Relaxed surfaces of HfAlMo (Cmcm)

Miller indices refer to the conventional cell with roughly a = 5.3 Å, b = 9.2 Å, c = 8.6 Å. A slab's termination, or an adsorbate's site, needn't be the most stable one. Unless it was free, the lattice is the bulk crystal's, which may come from another functional.

A (001) slab (4 Al, 4 Hf and 4 Mo atoms), relaxed in RPBE with the first 6 atoms held:
12
Lattice="5.3045 0 0 2.6522 4.6682 0 0 0 22.1394" pbc="T T F"
Al 2.652 3.187 6.207
Mo 1.475 0.82 6.397
Mo 3.829 0.82 6.397
Hf 5.304 3.148 7.868
Al 0 0 8.439
Hf 2.652 1.52 9.011
Al 5.304 1.542 10.661
Mo 4.029 3.871 10.671
Mo 6.58 3.871 10.671
Hf 2.652 1.561 12.135
Al 5.304 0.085 13.007
Hf 5.304 3.152 13.084

A (001) slab (4 Al, 4 Hf and 4 Mo atoms), relaxed in RPBE with the first 6 atoms held:
12
Lattice="5.3045 0 0 2.6522 4.6682 0 0 0 22.1394" pbc="T T F"
Hf 5.304 3.162 6.582
Al 5.304 0.09 6.67
Hf 2.652 1.575 7.525
Al 5.304 1.567 9.011
Mo 4.049 3.888 9.011
Mo 6.56 3.888 9.011
Hf 2.652 1.557 10.685
Al 5.304 0.017 11.206
Hf 5.304 3.162 11.878
Mo 1.451 0.862 13.264
Mo 3.854 0.862 13.264
Al 2.652 3.222 13.472

A (001) slab with CO added as an adsorbate (12 Al, 1 C, 12 Hf, 12 Mo and 1 O atoms), relaxed in RPBE with the first 18 atoms held:
38
Lattice="7.9567 4.6682 0 -7.9567 4.6682 0 0 0 22.1394" pbc="T T F"
Al -2.652 3.187 6.207
Al 2.652 3.187 6.207
Al 0 7.855 6.207
Mo -6.482 5.488 6.397
Mo -4.127 5.488 6.397
Mo -1.177 5.488 6.397
Mo 1.177 5.488 6.397
Mo 4.127 5.488 6.397
Mo 6.482 5.488 6.397
Hf -5.304 3.148 7.868
Hf 0 3.148 7.868
Hf 5.304 3.148 7.868
Al 0 0 8.439
Al -2.652 4.668 8.439
Al 2.652 4.668 8.439
Hf -5.304 6.189 9.011
Hf 0 6.189 9.011
Hf 5.304 6.189 9.011
Al -0.004 1.554 10.646
Mo 6.575 3.868 10.614
Mo -6.585 3.897 10.682
Mo -4.001 3.867 10.677
Mo -1.261 3.866 10.655
Mo 1.285 3.886 10.696
Mo 4.023 3.875 10.66
Al -2.646 6.207 10.663
Al 2.639 6.24 10.67
Hf -2.694 1.598 12.133
Hf 2.664 1.589 12.224
Hf 0.016 6.241 12.154
Al 7.757 4.702 12.942
Al -2.553 4.718 12.96
Al 2.639 4.795 13.001
Hf 5.309 3.177 13.076
Hf -5.333 3.236 13.178
Hf 0.106 2.977 13.257
C 1.229 1.388 13.986
O -5.773 5.103 14.178

A (001) slab with CO added as an adsorbate (12 Al, 1 C, 12 Hf, 12 Mo and 1 O atoms), relaxed in RPBE with the first 18 atoms held:
38
Lattice="7.9567 4.6682 0 -7.9567 4.6682 0 0 0 22.1394" pbc="T T F"
Hf -5.304 3.162 6.582
Hf 0 3.162 6.582
Hf 5.304 3.162 6.582
Al 0 0.09 6.67
Al -2.652 4.758 6.67
Al 2.652 4.758 6.67
Hf -2.652 1.575 7.525
Hf 2.652 1.575 7.525
Hf 0 6.243 7.525
Al 0 1.567 9.011
Mo -6.56 3.888 9.011
Mo -4.049 3.888 9.011
Mo -1.255 3.888 9.011
Mo 1.255 3.888 9.011
Mo 4.049 3.888 9.011
Mo 6.56 3.888 9.011
Al -2.652 6.235 9.011
Al 2.652 6.235 9.011
Hf -2.657 1.559 10.695
Hf -5.274 6.239 10.672
Hf -0.006 6.223 10.68
Al -2.655 4.685 11.202
Al 2.651 4.683 11.211
Al 7.932 4.674 11.203
Hf 5.283 3.15 11.897
Hf -5.303 3.156 11.877
Hf -0.016 3.171 11.878
Mo -4.142 5.516 13.236
Mo -1.449 0.879 13.283
Mo -1.24 5.537 13.279
Mo 1.164 5.506 13.257
Mo 4.099 5.523 13.28
Mo 1.32 0.865 13.389
Al -2.687 3.219 13.446
Al 2.617 3.195 13.458
Al 0.011 7.861 13.455
C 0.671 0.979 15.312
O 0.417 1.044 16.453
